Relaxed crystal structures

Sc2V3O8 (P-1), relaxed in r2SCAN+U:
{"group": "P-1", "cell": {"a": 4.982, "b": 5.752, "c": 6.01, "alpha": 118.34, "beta": 107.87, "gamma": 90.22}, "sites": [["Sc", "2i", 0.1648, 0.7304, 0.4632], ["V", "1a", 0, 0, 0], ["V", "2i", 0.4979, 0.7362, 0.0091], ["O", "2i", 0.0917, 0.1136, 0.7626], ["O", "2i", 0.0919, 0.6477, 0.7621], ["O", "2i", 0.4139, 0.6191, 0.2195], ["O", "2i", 0.4313, 0.1157, 0.2154]]}

TiV2O4 (C2/m), relaxed in r2SCAN+U:
{"group": "I2/m", "cell": {"a": 5.171, "b": 2.969, "c": 10.062, "beta": 106.22}, "sites": [["Ti", "2a", 0, 0, 0], ["V", "4i", 0.4962, 0, 0.2355], ["O", "4i", 0.7978, 0, 0.1377], ["O", "4i", 0.2617, 0, 0.3801]]}

MgV2O5 (Pmmn), relaxed in r2SCAN+U:
{"group": "Pmmn", "origin": 2, "cell": {"a": 11.408, "b": 3.384, "c": 4.798}, "sites": [["Mg", "2b", 0.25, 0.75, 0.8134], ["V", "4f", 0.4014, 0.25, 0.386], ["O", "2a", 0.25, 0.25, 0.5619], ["O", "4f", 0.5755, 0.25, 0.4358], ["O", "4f", 0.3668, 0.25, 0.0528]]}
